Relaxed structures from a DFT study of the aqueous oxidation of the Si-Si bond of SiHF2-SiH3 (a cluster model of silicon) by HO2⁻; 3 further explicit waters, multistep oxidation

They can include metastable forms and fragments. Learned potentials proposed many of the starting structures.

The reactants' complex (2 F, 11 H, 5 O and 2 Si atoms, charge -1, singlet), relaxed in B3LYP-D4 in a continuum of water:
20
pbc="F F F"
F 0.271 -2.745 0.448
Si 0.869 -1.305 -0.053
F 2.463 -1.7 -0.135
Si 0.178 -0.865 -2.238
O -1.926 0.481 0.902
O -1.643 -0.72 0.118
O -1.126 -0.143 3.322
O 1.965 1.332 -0.875
O -0.329 2.377 0.148
H 0.802 -0.378 1.082
H 1.339 -0.929 -3.166
H -0.796 -1.907 -2.661
H -0.463 0.463 -2.359
H -2.059 -1.43 0.637
H -0.172 -0.291 3.253
H -1.412 0.106 2.383
H 1.156 1.759 -0.492
H 2.638 1.41 -0.183
H -0.955 1.612 0.407
H -0.802 2.873 -0.536

The products' complex (2 F, 11 H, 5 O and 2 Si atoms, charge -1, singlet), relaxed in B3LYP-D4 in a continuum of water:
20
pbc="F F F"
F 1.468 2.063 0.562
Si 1.744 0.634 -0.422
F 2.025 -0.737 -1.436
Si 0.841 -1.93 0.975
O 1.129 -0.322 0.803
O -2.554 0.074 0.562
O -1.518 -0.429 -1.94
O -1.1 2.209 1.646
O 0.653 1.213 -1.575
H 3.183 0.969 -0.456
H 2.101 -2.715 0.944
H 0.198 -2.118 2.299
H -0.075 -2.449 -0.071
H -2.508 -0.741 1.084
H -1.184 -1.338 -1.981
H -2.198 -0.169 -0.328
H -0.19 2.146 1.296
H -1.572 1.435 1.263
H -0.709 0.134 -1.882
H 0.265 2.071 -1.343

An intermediate (2 F, 11 H, 5 O and 2 Si atoms, charge -1, singlet), relaxed in B3LYP-D4 in a continuum of water:
20
pbc="F F F"
F -0.259 0.52 2.826
Si 0.421 1.289 1.533
F 0.45 2.789 2.331
Si -0.977 2.008 -0.211
O 0.816 -0.365 -0.659
O 0.448 -0.544 0.74
O -0.987 -1.67 -2.068
O -1.81 -1.888 0.522
O 3.369 -1.001 -0.694
H 1.889 1.182 1.43
H -1.874 3.085 0.302
H -1.851 0.947 -0.77
H -0.192 2.617 -1.318
H -0.425 -1.055 0.73
H -1.509 -1.02 -2.562
H -0.28 -1.133 -1.588
H -1.735 -2.798 0.848
H -1.71 -1.951 -0.461
H 2.394 -0.748 -0.672
H 3.824 -0.266 -0.259

An intermediate (2 F, 11 H, 5 O and 2 Si atoms, charge -1, singlet), relaxed in B3LYP-D4 in a continuum of water:
20
pbc="F F F"
F 0.778 -0.258 1.823
Si 0.275 -1.695 1.132
F 1.466 -2.551 2.063
Si 1.379 -2.487 -0.807
O -0.866 -0.852 0.019
O -2.014 -0.234 0.678
O -0.183 3.371 -0.655
O 0.028 0.933 -1.826
O -0.864 2.036 1.652
H -0.833 -2.311 1.901
H 0.777 -2.14 -2.123
H 2.785 -1.988 -0.821
H 1.459 -3.975 -0.748
H -0.141 2.527 -1.174
H -0.616 2.586 0.868
H -0.938 3.857 -1.02
H -0.318 0.271 -1.172
H -0.458 0.759 -2.645
H -1.649 0.635 1.002
H -0.066 1.517 1.854

An intermediate (2 F, 11 H, 5 O and 2 Si atoms, charge -1, singlet), relaxed in B3LYP-D4 in a continuum of water:
20
pbc="F F F"
F 0.479 -0.816 -1.993
Si -1.091 0.017 -1.565
F -2.588 0.81 -1.212
Si 0.217 1.936 -1.169
O 2.07 -2.101 -0.339
O 1.048 -2.338 0.652
O -1.323 -1.034 -0.262
O -1.386 0.283 2.143
O 1.295 -0.246 2.304
H -1.59 -0.4 -2.9
H -0.522 3.087 -0.574
H 1.343 1.622 -0.241
H 0.844 2.439 -2.427
H 1.19 -1.583 1.297
H 1.563 -1.601 -1.03
H -0.558 -1.61 -0.051
H -1.629 1.207 1.982
H -1.48 -0.166 1.266
H 1.769 0.446 1.818
H 0.349 0.047 2.301

An intermediate (2 F, 11 H, 5 O and 2 Si atoms, charge -1, singlet), relaxed in B3LYP-D4 in a continuum of water:
20
pbc="F F F"
F -0.674 -1.525 0.158
Si 0.875 -1.476 -0.436
F 0.857 -3.146 -0.772
Si 1.167 -0.819 -2.672
O -1.871 1.408 1.917
O -2.433 0.057 1.825
O 0.576 0.973 2.552
O 0.906 0.422 0.025
O -1.172 1.912 -0.503
H 1.934 -1.601 0.586
H 2.592 -0.439 -2.886
H 0.837 -1.906 -3.632
H 0.333 0.369 -3.002
H -1.795 -0.419 1.259
H 0.611 0.2 3.136
H -0.426 1.153 2.382
H 0.13 0.985 -0.307
H 0.903 0.591 1.026
H -1.533 1.75 0.449
H -1.817 1.51 -1.104

An intermediate (2 F, 11 H, 5 O and 2 Si atoms, charge -1, singlet), relaxed in B3LYP-D4 in a continuum of water:
20
pbc="F F F"
F -3.917 -0.309 -0.421
Si -2.426 0.349 -0.148
F -2.722 1.063 1.299
Si -0.876 -1.428 -0.083
O 0.397 0.078 -0.567
O -0.089 1.26 0.124
O 0.329 0.775 -3.169
O 2.836 -0.277 0.516
O 1.337 1.011 2.436
H -2.391 1.421 -1.168
H -0.146 -1.564 1.211
H -1.911 -2.543 0.173
H -0.247 -2.059 -1.284
H 0.334 1.193 1.023
H 0.376 0.523 -2.207
H 1.221 1.081 -3.386
H 1.969 -0.211 0.027
H 2.992 -1.227 0.625
H 0.935 0.39 3.063
H 1.999 0.476 1.934
